Relaxed structures: amorphous SiO2/HfO2 with an oxide layer of 75% Mo and 25% Ac

Each slab has the added oxide between SiO2 below and HfO2 above. Learned potentials melted, quenched and relaxed it. DFT then relaxed only its middle, for up to 12 steps.

A slab (Ac2Hf24Mo6O117Si24), relaxed in r2SCAN:
173
Lattice="10.5 0 0 0 10.5 0 0 0 31" pbc="T T F"
O 3.967 4.629 5.32
O 3.258 1.998 5.555
O 1.226 3.705 5.611
O 4.621 7.228 5.653
Si 2.859 3.557 5.915
O 6.643 5.344 5.983
Si 5.016 5.669 6.067
O 6.356 9.007 6.317
O 9.648 1.973 6.383
O 9.304 4.615 6.363
O 8.404 7.239 6.421
O 3.869 9.921 6.372
O 8.76 9.915 6.544
Si 10.417 3.417 6.594
Si 4.815 8.59 6.587
Si 8.084 5.656 6.748
Si 3.644 0.997 6.802
Si 7.81 8.662 6.949
Si 8.967 0.831 7.332
O 5.014 1.647 7.391
O 2.965 3.715 7.526
O 4.716 5.544 7.645
O 2.458 1.23 7.944
O 7.546 1.38 7.89
O 0.539 3.223 8.112
O 4.599 8.04 8.116
O 2.336 6.853 8.3
O 8.011 5.58 8.376
Si 6.07 1.26 8.538
Si 2.073 2.758 8.479
Si 3.93 6.607 8.542
O 9.85 0.458 8.627
O 7.625 8.585 8.582
O 5.637 10.237 8.906
O 10.43 6.488 9.1
O 0.984 8.976 9.192
Si 1.246 7.389 9.373
Si 9.06 5.75 9.597
Si 6.69 9.307 9.694
O 5.818 2.165 9.839
Si 0.257 10.274 9.788
O 2.433 3.192 9.967
O 4.128 6.131 10.066
O 9.199 4.241 10.225
O 7.435 10.496 10.524
O 1.334 0.661 10.606
O 6.026 8.234 10.687
O 8.489 6.676 10.794
O 1.878 7.22 10.877
O 9.736 9.896 11.017
Si 5.736 2.499 11.415
Si 3.19 6.385 11.367
Si 2.752 3.425 11.539
Si 8.595 0.436 11.557
O 8.896 2.048 11.641
O 6.859 3.651 11.605
Si 8.476 3.663 11.567
O 4.287 3.028 11.804
O 2.638 4.991 11.957
Si 1.623 0.88 12.232
Si 5.691 7.82 12.216
O 1.697 2.509 12.341
O 6.067 1.281 12.437
Si 8.378 6.448 12.4
O 4.178 7.216 12.373
O 8.784 4.87 12.678
O 2.913 0.164 12.801
O 6.826 6.807 12.772
O 8.126 10.357 13.031
O 0.325 0.309 13.117
O 9.342 7.55 13.123
O 5.682 9.211 13.069
Si 6.527 0.085 13.43
Mo 10.262 9.101 13.768
O 1.343 8.499 14.049
O 2.879 3.039 14.729
Ac 3.635 9.741 14.84
O 6.17 0.308 14.952
O 9.653 9.396 15.3
O 4.915 7.517 15.458
O 5.352 3.096 16.156
Mo 3.584 3.171 16.255
O 3.749 1.067 16.487
O 3.48 5.143 16.521
O 2.627 8.036 16.684
Mo 3.932 6.89 16.752
O 10.211 1.528 16.932
O 0.279 6.045 17.142
Ac 6.499 1.13 17.297
O 2.46 2.811 17.677
O 8.556 4.712 18.219
O 8.548 7.487 18.179
O 4.828 9.972 18.249
O 8.715 10.088 18.184
O 4.788 7.142 18.287
Mo 9.651 6.086 18.39
Mo 9.948 0.905 18.467
Hf 3.293 1.007 18.489
O 1.261 0.084 18.685
O 4.971 2.232 18.849
O 8.396 2.029 18.909
Hf 4.822 8.633 19.77
O 0.117 2.181 19.92
O 10.314 7.503 19.902
Hf 8.409 8.68 19.892
O 10.279 4.923 19.965
O 6.639 7.558 20.015
O 2.921 7.719 20.035
O 6.544 4.621 20.115
O 3.131 4.841 20.087
O 2.869 2.253 20.162
Hf 8.329 3.696 20.203
O 6.732 10.017 20.277
O 3.342 10.171 20.275
Hf 4.782 3.639 20.384
Hf 1.421 9.17 20.418
O 9.905 10.08 20.417
Hf 1.453 3.763 20.495
O 6.683 2.184 20.929
O 8.405 5.39 21.616
Hf 6.584 6.349 21.602
Hf 3.153 6.43 21.614
Mo 6.667 0.646 21.75
Hf 10.157 1.201 21.727
Hf 10.16 6.429 21.691
Hf 3.174 1.117 21.787
O 4.86 5.337 21.835
O 1.413 0.063 21.892
O 8.906 2.831 21.946
O 1.388 5.307 21.897
O 4.836 7.871 21.915
O 8.498 7.922 21.907
O 4.507 2.737 22.116
O 1.313 7.9 22.08
O 5.011 0.148 22.235
O 1.368 2.608 22.158
O 8.306 0.242 22.311
O 3.137 1.531 23.757
O 6.634 1.533 23.755
O 10.132 1.531 23.752
O 3.136 6.781 23.756
O 6.63 6.782 23.757
O 10.135 6.78 23.753
O 3.138 4.058 23.948
O 6.631 4.059 23.95
O 10.136 4.056 23.948
O 3.137 9.308 23.949
O 6.633 9.31 23.947
O 10.134 9.308 23.948
Hf 1.387 2.942 24.236
Hf 4.884 2.941 24.24
Hf 8.383 2.942 24.237
Hf 1.385 8.194 24.234
Hf 4.885 8.191 24.238
Hf 8.384 8.193 24.237
Hf 3.137 0.277 25.34
Hf 6.635 0.279 25.339
Hf 10.136 0.281 25.337
Hf 3.136 5.528 25.339
Hf 6.634 5.527 25.341
Hf 10.136 5.528 25.336
O 1.381 1.573 25.709
O 4.888 1.572 25.715
O 8.387 1.572 25.712
O 1.382 6.822 25.706
O 4.885 6.821 25.713
O 8.386 6.819 25.707
O 1.388 4.38 25.763
O 4.883 4.378 25.77
O 8.384 4.378 25.763
O 1.387 9.632 25.761
O 4.886 9.629 25.766
O 8.384 9.63 25.763

A slab (Ac2Hf24Mo6O117Si24), relaxed in r2SCAN:
173
Lattice="10.5 0 0 0 10.5 0 0 0 31" pbc="T T F"
O 2.502 4.258 5.251
O 5.231 5.897 5.473
O 10.445 3.09 5.67
Si 3.899 4.96 5.901
O 7.493 2.953 6.095
O 7.966 6.501 6.13
O 4.702 3.563 6.228
Si 1.437 3.488 6.264
Si 9.06 3.06 6.61
Si 6.396 6.218 6.617
O 0.376 6.528 6.643
O 2.119 2.193 6.928
O 3.147 6.063 6.873
Si 6.14 3.351 6.978
Si 9.309 6.097 7.013
O 9.16 4.525 7.254
O 5.918 7.503 7.473
O 9.197 1.808 7.643
O 1.319 4.409 7.624
O 6.425 4.864 7.554
Si 1.668 5.991 7.564
O 5.834 2.175 8.047
O 5.696 10.062 8.212
O 3.481 0.656 8.293
Si 2.323 1.757 8.481
O 9.209 6.753 8.461
Si 6.169 8.598 8.633
Si 5.029 0.92 8.712
O 7.749 8.847 8.824
O 0.892 1.212 9.002
O 1.892 6.64 9.043
Si 9.854 1.72 9.126
Si 8.979 8.006 9.422
O 0.002 8.587 9.584
O 2.893 2.736 9.683
O 8.966 0.59 9.951
O 9.849 3.009 10.107
O 5.553 8.404 10.096
Si 1.169 7.574 10.162
O 5.011 1.315 10.316
O 4.747 5.868 10.29
O 2.386 8.46 10.737
Si 3.598 1.911 10.918
O 8.509 7.465 10.874
O 2.662 0.626 11.204
O 0.428 6.578 11.227
O 8.736 4.915 11.312
Si 8.436 0.445 11.49
Si 9.14 3.368 11.524
Si 5.845 8.873 11.629
Si 9.376 6.373 11.726
O 7.078 10.008 11.679
O 8.102 2.068 11.843
O 6.177 4.235 11.842
Si 2.824 9.617 11.773
Mo 5.306 5.72 11.86
O 4.401 9.447 12.144
O 3.797 2.768 12.28
O 6.1 7.388 12.325
O 9.674 10.373 12.383
O 9.945 3.421 12.922
O 3.791 5.346 12.862
O 1.73 9.522 12.964
O 9.232 6.617 13.282
Si 0.427 10.4 13.443
O 0.972 1.43 13.538
Si 3.399 3.868 13.481
O 1.832 3.882 13.789
Ac 6.393 2.517 14.021
Si 0.561 2.917 13.97
O 7.018 5.196 14.09
O 5.894 9.128 14.357
O 7.962 0.589 14.472
O 4.294 3.522 14.749
Mo 8.147 6.285 14.869
O 8.353 8.308 14.911
O 0.172 9.867 14.927
Mo 7.219 9.681 15.258
O 0.065 2.966 15.512
O 9.339 5.298 15.626
O 5.707 0.888 15.753
O 3.465 9.965 15.783
O 7.641 3.15 15.979
Hf 1.662 9.427 16.18
O 7.079 6.667 16.324
O 3.255 1.861 16.468
O 3.337 5.358 16.544
Si 4.347 0.584 16.564
O 1.934 7.564 16.591
Mo 9.166 3.25 16.768
Mo 3.442 3.584 17.12
O 7.234 9.37 17.143
Si 3.073 6.753 17.414
O 4.464 7.568 17.545
O 9.245 1.772 17.677
O 1.308 10.331 17.847
O 4.892 3.448 17.959
O 8.962 4.482 18.014
Hf 6.456 7.617 17.964
O 4.612 0.261 18.119
O 2.192 3.684 18.357
O 2.392 6.321 18.832
O 5.63 5.821 18.921
O 8.02 6.896 19.079
Ac 8.767 10.377 19.34
Hf 1.776 10.273 19.738
O 6.774 1.113 19.831
O 6.412 8.882 19.776
O 0.248 8.905 19.903
O 6.868 3.815 20.023
O 10.427 3.816 19.984
Hf 8.677 5.154 19.951
O 3.464 9.071 19.991
Hf 5.064 0.052 20.059
Hf 1.611 5.042 20.131
O 3.2 1.21 20.314
O 0.453 1.074 20.378
O 3.725 4.356 20.376
Mo 5.501 5.063 20.46
O 10.277 6.181 20.548
O 7.182 5.901 21.255
O 4.945 6.584 21.426
Hf 7.022 2.316 21.507
Hf 10.311 2.547 21.533
O 1.976 6.546 21.541
Hf 0.156 7.851 21.528
Hf 6.856 7.867 21.5
O 8.702 1.262 21.567
Hf 3.642 2.649 21.599
Hf 3.422 7.933 21.6
O 5.221 1.327 21.768
O 1.737 3.554 21.926
O 8.708 8.643 21.858
O 8.694 3.828 21.977
O 5.364 3.807 22.094
O 1.756 9.147 22.061
O 5.234 9.083 22.056
O 3.485 2.614 23.689
O 6.987 2.617 23.688
O 10.488 2.614 23.689
O 3.487 7.865 23.692
O 6.99 7.866 23.691
O 10.489 7.865 23.691
O 3.492 5.141 23.885
O 6.993 5.143 23.883
O 10.494 5.142 23.886
O 3.491 10.39 23.885
O 6.992 10.392 23.882
O 10.492 10.39 23.885
Hf 1.742 4.026 24.175
Hf 5.242 4.028 24.172
Hf 8.742 4.028 24.173
Hf 1.741 9.277 24.177
Hf 5.241 9.278 24.174
Hf 8.741 9.278 24.175
Hf 3.492 1.364 25.273
Hf 6.993 1.364 25.271
Hf 10.492 1.363 25.273
Hf 3.494 6.611 25.275
Hf 6.994 6.613 25.274
Hf 10.494 6.613 25.275
O 1.738 2.656 25.648
O 5.239 2.658 25.644
O 8.739 2.658 25.644
O 5.24 7.907 25.647
O 8.742 7.907 25.648
O 1.743 0.215 25.699
O 5.244 0.216 25.698
O 8.742 0.216 25.698
O 1.745 5.465 25.7
O 5.245 5.466 25.699
O 8.743 5.466 25.698
O 1.739 7.906 25.65

A slab (Ac2Hf24Mo6O117Si24), relaxed in r2SCAN:
173
Lattice="10.5 0 0 0 10.5 0 0 0 31" pbc="T T F"
O 4.016 4.548 5.476
O 9.2 5.596 5.548
O 1.372 5.433 5.595
O 5.059 8.904 5.557
O 6.581 5.103 5.682
O 3.246 7.139 5.655
O 7.426 7.683 5.721
O 5.934 2.507 5.84
O 7.062 10.428 5.794
O 8.515 2.015 5.943
O 2.529 9.743 5.934
O 0.161 3.307 6.116
Si 5.436 4.038 6.147
Si 2.9 5.617 6.063
Si 7.759 6.128 6.13
O 0.315 0.647 6.246
Si 3.629 8.592 6.227
Si 6.535 8.962 6.223
Si 0.003 4.905 6.269
Si 7.073 1.446 6.373
Si 9.963 1.967 6.646
Si 1.467 10.311 7.019
O 2.956 5.472 7.689
O 7.894 6.068 7.741
O 0.84 8.974 7.737
O 5.168 4.098 7.763
O 10.377 5.223 7.868
O 3.792 8.636 7.863
O 6.391 8.9 7.862
O 7.075 1.338 7.992
O 2.117 0.875 8.092
O 5.305 6.587 8.222
O 9.82 1.981 8.266
Si 4.356 5.309 8.487
O 4.625 1.343 8.571
Si 5.158 8.145 8.604
Si 9.157 5.873 8.721
O 9.585 7.415 9.148
Si 10.469 8.787 9.15
Si 6.08 1.516 9.223
Si 3.2 1.069 9.29
O 9.587 10.175 9.489
Si 9.676 1.331 9.726
O 6.326 3.018 9.732
O 8.582 4.819 9.819
O 4.353 5.126 10.085
O 5.219 8.285 10.175
O 3.136 10.237 10.21
O 1.069 8.578 10.322
O 3.143 2.301 10.372
Si 7.626 3.666 10.444
O 6.269 0.48 10.458
O 8.586 2.292 10.537
O 0.511 1.488 10.652
Si 2.223 9.297 11.169
O 0.285 5.628 11.307
Si 5.136 5.008 11.518
O 6.711 4.512 11.551
Si 4.83 8.067 11.722
Si 3.558 2.447 11.948
O 3.227 8.256 11.885
Si 5.98 0.372 12.06
Si 0.897 1.179 12.188
O 5.162 6.529 12.164
O 4.181 3.91 12.288
O 1.52 10.198 12.318
O 4.66 1.308 12.369
O 5.642 9.3 12.46
O 2.089 2.208 12.716
O 7.309 0.893 12.838
Mo 10.283 5.547 12.926
O 10.114 1.334 13.148
O 8.994 4.234 13.219
O 9.634 7.09 13.476
Si 8.62 0.959 13.846
O 1.125 4.955 13.924
O 6.189 3.271 14.371
O 7.297 5.744 14.436
O 8.749 10.055 14.56
O 8.543 2.241 14.84
Mo 7.796 4.127 14.817
Ac 1.001 2.989 15.339
Ac 8.229 7.985 15.402
O 3.278 2.529 15.491
O 5.636 7.783 15.655
Hf 5.012 3.164 15.936
O 9.197 4.563 16.024
O 4.446 5.119 16.057
O 2.851 7.453 16.189
O 10.454 7.321 16.317
Mo 4.428 6.85 16.507
O 6.835 4.128 16.669
O 1.723 4.935 16.664
O 5.689 1.551 17.097
O 7.523 9.85 17.284
Mo 0.9 6.307 17.375
Hf 8.293 4.562 17.946
Mo 6.319 0.244 18.14
O 1.4 2.161 18.126
O 8.857 2.681 18.274
O 4.773 6.934 18.285
O 10.226 5.483 18.405
O 7.973 6.662 18.403
O 4.94 9.706 18.418
O 1.789 7.274 18.625
O 6.95 1.099 19.67
Mo 1.417 2.51 19.787
O 7.345 4.064 19.829
O 2.568 3.944 19.854
Hf 4.926 8.004 19.98
O 6.803 9.081 19.981
Hf 8.22 7.586 20.092
Hf 8.601 2.361 20.197
O 10.363 3.615 20.17
O 10.152 8.553 20.223
O 3.199 9.17 20.183
O 10.43 1.154 20.35
Hf 1.671 7.856 20.509
O 2.473 1.348 20.66
O 3.535 6.718 20.836
O 6.33 6.698 20.774
O 8.722 6.112 21.354
Hf 6.825 4.946 21.536
Hf 3.092 4.921 21.578
O 1.215 6.209 21.555
Hf 10.009 10.101 21.615
Hf 6.692 10.377 21.622
O 5.074 1.025 21.703
Hf 10.245 4.87 21.72
Hf 3.461 10.444 21.717
O 8.395 0.932 21.765
O 4.952 4.186 21.97
O 8.477 3.645 22.107
O 8.377 8.922 22.115
O 5.005 8.974 22.057
O 1.432 9.278 22.094
O 1.485 3.692 22.195
O 3.206 4.926 23.757
O 6.708 4.927 23.756
O 10.206 4.926 23.755
O 3.205 10.178 23.768
O 6.708 10.177 23.766
O 10.204 10.177 23.771
O 3.206 2.397 23.955
O 6.704 2.398 23.956
O 10.204 2.398 23.957
O 3.206 7.652 23.96
O 6.705 7.65 23.96
O 10.206 7.651 23.961
Hf 1.456 3.512 24.238
Hf 4.955 3.511 24.24
Hf 8.454 3.513 24.238
Hf 1.456 8.765 24.253
Hf 4.956 8.764 24.25
Hf 8.456 8.764 24.252
Hf 6.705 0.926 25.349
Hf 3.205 6.173 25.343
Hf 6.705 6.173 25.343
Hf 10.205 6.172 25.343
Hf 3.205 0.928 25.35
Hf 10.204 0.93 25.352
O 1.455 4.877 25.713
O 4.957 4.877 25.713
O 8.458 4.878 25.713
O 1.456 10.132 25.728
O 4.96 10.129 25.724
O 8.453 10.131 25.727
O 1.456 2.074 25.767
O 4.954 2.071 25.771
O 8.453 2.074 25.768
O 1.456 7.318 25.772
O 4.954 7.317 25.773
O 8.453 7.318 25.771

A slab (Ac2Hf24Mo6O117Si24), relaxed in r2SCAN:
173
Lattice="10.5 0 0 0 10.5 0 0 0 31" pbc="T T F"
O 4.233 2.712 5.422
O 6.726 3.791 5.352
O 1.91 1.123 5.812
O 9.252 4.657 5.848
Si 5.255 3.833 6.037
O 4.84 5.424 6.016
O 0.233 6.815 6.165
O 0.331 9.541 6.187
Si 3.357 1.663 6.338
Si 7.985 3.82 6.38
O 4.16 0.255 6.566
O 8.543 8.26 6.641
O 8.288 2.269 6.699
Si 10.364 5.351 6.804
Si 10.164 8.204 6.8
Si 1.011 0.326 6.913
O 1.026 4.237 6.947
O 6.202 9.382 7.04
O 4.175 7.852 7.172
Si 4.406 6.244 7.382
Si 4.647 9.438 7.419
O 10.489 1.35 7.619
O 2.946 2.609 7.619
O 5.408 3.419 7.634
Si 7.622 9.087 7.694
O 7.623 4.59 7.77
O 3.037 5.492 7.772
Si 8.918 1.454 7.937
Si 2.288 4.052 7.948
O 8.337 10.475 8.03
O 1.908 10.267 8.137
O 9.9 5.67 8.336
O 10.433 8.205 8.414
Si 6.268 4.406 8.623
O 5.475 5.844 8.59
O 4.267 9.809 8.96
O 7.386 8.302 9.079
O 8.599 2.178 9.334
Si 10.288 6.881 9.342
O 1.821 3.999 9.485
Si 2.729 10.081 9.523
O 1.258 6.531 9.937
O 6.499 3.599 10.021
O 2.226 0.8 10.521
O 9.268 7.185 10.529
O 2.528 8.815 10.536
Si 7.818 2.791 10.594
Si 1.71 5.141 10.613
Si 7.922 8.085 10.585
O 0.292 2.56 10.997
O 8.64 4.005 11.308
O 8.099 9.483 11.325
O 3.133 5.077 11.371
O 6.877 7.159 11.387
Si 1.035 1.245 11.535
O 7.809 1.556 11.648
O 10.307 0.224 11.806
O 0.587 4.949 11.781
Si 10.092 3.704 11.903
O 4.732 8.541 12.016
Si 3.112 8.563 12.02
Si 8.663 0.23 12.208
Si 5.795 7.419 12.52
O 2.61 7.194 12.715
Si 3.428 5.78 12.793
O 5.013 6.047 12.846
O 1.659 1.744 13.03
O 2.619 9.762 12.994
O 10.004 3.198 13.447
O 8.505 0.069 13.763
O 6.479 7.879 13.923
O 2.955 4.938 14.078
Si 0.706 2.466 14.23
Mo 2.023 10.462 14.609
O 0.429 1.015 14.996
O 9.688 7.956 15.051
O 3.193 0.879 15.423
O 1.338 3.334 15.386
Mo 5.987 7.646 15.704
O 1.578 9.218 15.654
Mo 2.296 5.279 15.835
O 5.374 6.083 15.838
O 8.471 2.37 15.919
O 8.291 5.404 15.88
O 4.803 8.954 15.951
O 0.476 5.745 16.072
O 2.852 6.843 16.072
Ac 8.893 10.346 16.129
Mo 9.492 6.813 16.303
O 7.559 7.864 16.539
Mo 8.233 3.801 16.887
O 6.588 0.061 16.98
O 2.939 4.378 17.162
Ac 1.647 2.091 17.7
O 6.754 3.722 17.692
O 9.809 7.608 17.818
Mo 5.288 9.84 17.881
O 3.974 0.534 18.013
O 10.171 0.743 17.989
O 9.635 4.016 17.976
O 5.114 8.041 18.212
O 5.987 10.086 19.566
O 3.118 2.482 19.741
O 0.523 2.541 19.812
O 3.162 5.839 19.806
O 8.438 5.963 19.82
O 8.509 9.411 19.76
O 8.499 2.408 19.879
O 5.656 5.826 19.925
O 0.418 5.915 19.888
O 0.557 9.368 19.926
Hf 9.682 0.643 20.026
O 5.619 2.483 20
O 3.494 9.41 20.04
Hf 4.317 7.467 20.13
Hf 9.59 4.222 20.163
Hf 9.68 7.68 20.164
Hf 4.327 0.835 20.294
Hf 4.41 4.185 20.295
Hf 7.098 2.42 21.384
Hf 1.734 2.467 21.427
Hf 1.751 5.898 21.378
Hf 7.071 5.961 21.36
Hf 1.869 9.397 21.404
Hf 7.129 9.48 21.36
O 8.19 0.654 21.61
O 8.149 4.206 21.618
O 2.896 7.591 21.622
O 8.2 7.723 21.621
O 2.889 0.758 21.675
O 2.934 4.158 21.685
O 5.653 7.802 21.656
O 0.381 0.743 21.77
O 0.365 4.166 21.834
O 0.388 7.655 21.842
O 5.64 0.635 21.855
O 5.638 4.212 21.891
O 1.534 2.449 23.509
O 6.784 2.451 23.508
O 1.532 5.939 23.51
O 6.783 5.942 23.51
O 1.53 9.44 23.506
O 6.78 9.445 23.505
O 4.257 2.442 23.709
O 9.505 2.443 23.703
O 4.254 5.939 23.709
O 9.504 5.942 23.706
O 4.252 9.438 23.703
O 9.503 9.443 23.697
Hf 0.118 0.693 23.988
Hf 5.366 0.69 23.99
Hf 0.121 4.192 23.992
Hf 5.371 4.191 23.996
Hf 0.117 7.692 23.989
Hf 5.366 7.689 23.992
Hf 2.782 2.439 25.096
Hf 8.032 2.441 25.092
Hf 2.78 5.937 25.097
Hf 8.032 5.942 25.095
Hf 2.779 9.436 25.093
Hf 8.031 9.442 25.088
O 1.484 0.693 25.462
O 3.924 0.684 25.515
O 6.735 0.695 25.462
O 9.176 0.69 25.513
O 1.487 4.192 25.47
O 3.93 4.187 25.522
O 6.738 4.195 25.471
O 9.18 4.19 25.516
O 1.484 7.689 25.465
O 3.925 7.689 25.52
O 6.736 7.696 25.463
O 9.176 7.695 25.514

A slab (Ac2Hf24Mo6O117Si24), relaxed in r2SCAN:
173
Lattice="10.5 0 0 0 10.5 0 0 0 31" pbc="T T F"
O 2.177 1.953 5.151
O 4.917 3.121 5.413
O 10.025 1.533 5.569
O 7.594 2.522 5.666
O 1.139 9.95 5.671
O 7.888 10.375 5.798
Si 1.027 1.058 5.93
Si 3.613 2.255 5.924
O 4.228 0.771 6.098
Si 8.544 1.323 6.214
O 7.317 7.693 6.196
Si 6.32 3.353 6.25
O 6.665 4.953 6.258
O 0.892 7.412 6.41
O 9.104 5.886 6.531
O 3.289 8.769 6.549
Si 1.653 8.799 6.718
O 0.946 4.78 6.752
Si 7.544 6.204 6.838
Si 7.343 9.203 6.798
Si 0.102 6.146 7.06
Si 4.272 9.977 7.068
O 3.107 3.1 7.224
O 5.803 9.532 7.19
O 1.308 1.248 7.535
O 6.145 2.661 7.729
Si 2.081 4.221 7.76
O 8.712 1.345 7.859
O 3.034 5.487 8.115
O 8.376 9.32 8.079
O 1.35 9.315 8.26
O 7.179 6.339 8.417
O 3.615 0.023 8.453
Si 2.012 0.276 8.647
O 10.498 6.438 8.64
Si 8.544 0.18 8.983
O 5.239 4.524 9.012
O 1.466 3.776 9.222
Si 5.883 3.09 9.255
Si 4.039 5.501 9.372
O 4.759 6.936 9.527
Si 6.374 6.836 9.736
O 9.797 0.102 9.999
O 7.315 0.321 10.052
O 1.735 0.831 10.104
O 4.884 2.115 10.065
O 7.232 3.302 10.108
Si 10.159 6.224 10.188
O 6.823 8.3 10.202
O 9.116 5.025 10.348
Si 1.808 4.423 10.697
O 3.366 4.86 10.696
O 1.039 5.825 10.9
O 6.705 5.828 10.945
Si 6.559 9.675 10.946
Si 0.537 0.279 11.024
Si 7.724 4.563 11.039
O 9.682 7.556 10.988
O 5.021 10.138 10.994
Si 4.664 1.18 11.358
O 1 9.338 11.621
O 1.417 3.487 11.918
O 3.233 1.283 12.081
Si 10.458 8.272 12.22
O 0.155 1.261 12.25
O 7.832 4.093 12.531
O 7.079 9.605 12.5
O 5.521 1.624 12.7
O 3.467 6.785 12.944
Si 0.801 2.553 13.082
O 9.482 8.991 13.291
O 0.488 7.175 13.354
Ac 7.974 2.129 13.633
Mo 3.839 1.62 13.928
O 10.124 3.063 13.99
Si 6.928 9.066 14.035
O 2.058 2.227 14.089
O 5.421 8.49 14.23
Mo 4.12 7.155 14.448
O 7.813 7.801 14.593
Mo 9.661 7.504 14.668
O 3.936 0.159 14.763
O 4.591 2.899 14.857
O 7.287 10.352 14.991
O 4.807 5.706 15.06
O 9.499 5.745 15.261
O 7.64 3.606 15.622
O 2.725 7.366 15.626
O 10.305 8.376 15.943
Ac 3.046 4.047 16.482
Mo 8.754 4.561 16.546
O 2.527 1.886 16.834
Mo 7.545 0.271 16.908
O 9.131 1.092 16.935
O 6.14 1.353 17.066
O 10.15 3.664 17.195
O 1.102 6.161 17.451
O 2.373 9.198 17.471
O 8.055 5.834 17.566
Mo 2.394 7.404 17.615
O 7.432 9.233 17.604
O 3.942 6.562 17.849
O 4.775 3.828 18.079
Hf 2.515 0.604 18.201
O 7.799 3.498 18.34
Hf 9.458 2.263 18.86
Hf 5.998 2.427 18.938
O 7.739 1.034 18.996
O 0.725 1.143 18.954
O 4.289 1.106 19.005
O 2.545 4.668 19.388
O 2.04 7.354 19.464
Hf 4.54 5.27 19.566
Hf 7.854 5.321 19.636
Hf 0.748 5.493 19.619
O 6.133 6.674 19.615
O 9.519 6.761 19.675
O 9.768 4.16 19.778
O 2.508 9.8 20.134
O 6.135 4.169 20.171
O 5.985 9.616 20.34
O 9.519 9.662 20.366
Hf 7.736 0.075 20.844
Hf 4.267 0.235 20.879
Hf 0.753 0.252 20.876
O 6.007 1.656 20.911
O 9.494 1.708 20.869
O 2.499 1.574 21.117
Hf 5.981 7.763 21.333
O 4.175 6.193 21.43
Hf 9.519 7.805 21.383
Hf 2.489 7.851 21.44
O 0.883 6.167 21.526
O 7.847 6.083 21.561
O 7.739 8.684 21.814
O 4.211 8.796 21.811
O 0.806 8.829 21.853
O 0.775 3.527 22.486
O 4.272 3.54 22.468
O 7.787 3.49 22.508
O 7.778 0.931 22.707
O 0.642 0.989 22.758
O 4.359 1.003 22.76
Hf 2.528 2.532 22.898
Hf 6.022 2.542 22.9
Hf 9.532 2.533 22.921
O 9.525 6.949 23.326
O 2.511 6.953 23.327
O 6.013 6.952 23.322
Hf 0.783 5.415 23.526
Hf 4.283 5.418 23.524
Hf 7.788 5.416 23.524
O 2.532 4.43 24.023
O 6.033 4.432 24.021
O 9.531 4.426 24.031
O 2.516 9.523 24.004
O 6.021 9.525 23.992
O 9.516 9.519 24.007
Hf 4.263 0.124 24.541
Hf 0.762 0.122 24.551
Hf 7.764 0.123 24.552
O 2.522 1.46 24.706
O 6.02 1.459 24.708
O 9.523 1.456 24.724
Hf 2.519 7.855 25.133
Hf 6.019 7.86 25.127
Hf 9.522 7.852 25.134
O 0.773 6.601 25.271
O 4.272 6.605 25.265
O 7.773 6.607 25.262
O 4.275 9.046 25.844
O 0.768 9.042 25.852
O 7.762 9.045 25.853
